Relaxed structures: Pm-3m ScPd3(100) on P-6m2 WC(10-10)

1 cell of ScPd3(100) on 2 of WC(10-10), with [001] along [1-213]; the film is strained by +3.6% and +1.0% in the plane and −2.4% along its normal. The learned potential PET-MAD placed the film on the substrate, for up to three pairs of terminations. DFT then relaxed up to 6 Å on each side of the interface, with the rest of the substrate held and the rest of the film rigid, and the same atoms of each slab alone.

The interface (10 C, 9 Pd, 3 Sc and 10 W atoms), relaxed in r2SCAN+rVV10:
32
Lattice="2.8329 2.9049 0 -2.8329 2.9049 0 0 0 35.84" pbc="T T F"
W -0.002 2.905 6.879
W 2.83 2.905 6.879
C 1.413 1.452 7.605
C 1.413 4.357 7.605
W -0.001 1.452 9.31
W -0.002 4.357 9.31
C -1.421 2.905 10.166
C 1.411 2.905 10.166
W 0 0 11.84
W 0 2.905 11.84
C -1.416 1.453 12.678
C 1.416 1.453 12.678
W 0 1.453 14.351
W 0 4.357 14.356
C -1.416 2.905 15.194
C 1.417 2.905 15.194
W 0 2.919 16.866
W 0 5.796 16.866
C -1.401 4.358 17.639
C 1.401 4.358 17.639
Pd 0.001 4.358 19.327
Sc 0.001 1.453 19.538
Pd -1.415 2.905 21.317
Pd 1.417 2.905 21.317
Sc 0.001 1.453 23.301
Pd 0.001 4.358 23.253
Pd -1.416 2.906 25.149
Pd 1.417 2.905 25.149
Sc 0.005 1.454 27.136
Pd 0.002 4.358 27.055
Pd -1.413 2.906 28.924
Pd 1.419 2.906 28.923

The strained slab of Pm-3m ScPd3(100) alone (9 Pd and 3 Sc atoms), relaxed in r2SCAN+rVV10:
12
Lattice="2.8329 2.9049 0 -2.8329 2.9049 0 0 0 23.04" pbc="T T F"
Pd 0.003 4.359 6.786
Sc 0.004 1.453 6.873
Pd -1.413 2.906 8.644
Pd 1.42 2.906 8.644
Sc 0.004 1.454 10.61
Pd 0.004 4.359 10.597
Pd -1.414 2.907 12.493
Pd 1.419 2.905 12.493
Pd 0.004 4.359 14.399
Sc 0.007 1.455 14.48
Pd -1.411 2.907 16.267
Pd 1.421 2.906 16.267

The interface (10 C, 9 Pd, 3 Sc and 10 W atoms), relaxed in r2SCAN+rVV10:
32
Lattice="2.8329 2.9049 0 -2.8329 2.9049 0 0 0 35.84" pbc="T T F"
W -0.002 2.905 6.879
W 2.83 2.905 6.879
C 1.413 1.452 7.606
C 1.413 4.357 7.606
W -0.001 1.452 9.31
W -0.002 4.357 9.31
C -1.421 2.905 10.166
C 1.411 2.905 10.166
W 0 0 11.841
W 0 2.905 11.841
C -1.416 1.453 12.679
C 1.416 1.453 12.679
W 0 1.452 14.355
W 0 4.358 14.355
C -1.416 2.905 15.201
C 1.417 2.905 15.197
W -2.832 2.905 16.878
W 0 2.905 16.878
C 1.417 1.461 17.609
C 1.417 4.349 17.609
Pd 0 1.453 19.334
Pd 0 4.358 19.334
Sc -1.415 2.905 21.301
Pd 1.417 2.906 21.294
Pd 0.001 1.454 23.209
Pd 0 4.358 23.209
Sc -1.416 2.904 25.109
Pd 1.418 2.907 25.135
Pd 0.003 1.454 27.086
Pd 0.001 4.358 27.086
Sc -1.412 2.905 28.93
Pd 1.418 2.907 28.951

The strained slab of Pm-3m ScPd3(100) alone (9 Pd and 3 Sc atoms), relaxed in r2SCAN+rVV10:
12
Lattice="2.8329 2.9049 0 -2.8329 2.9049 0 0 0 23.04" pbc="T T F"
Pd 0.002 1.454 6.775
Pd 0.002 4.359 6.775
Sc -1.415 2.905 8.581
Pd 1.419 2.906 8.632
Pd 0.002 1.454 10.55
Pd 0.002 4.358 10.55
Sc -1.415 2.904 12.426
Pd 1.419 2.907 12.452
Pd 0.004 1.454 14.402
Pd 0.002 4.358 14.402
Sc -1.411 2.905 16.247
Pd 1.419 2.907 16.268
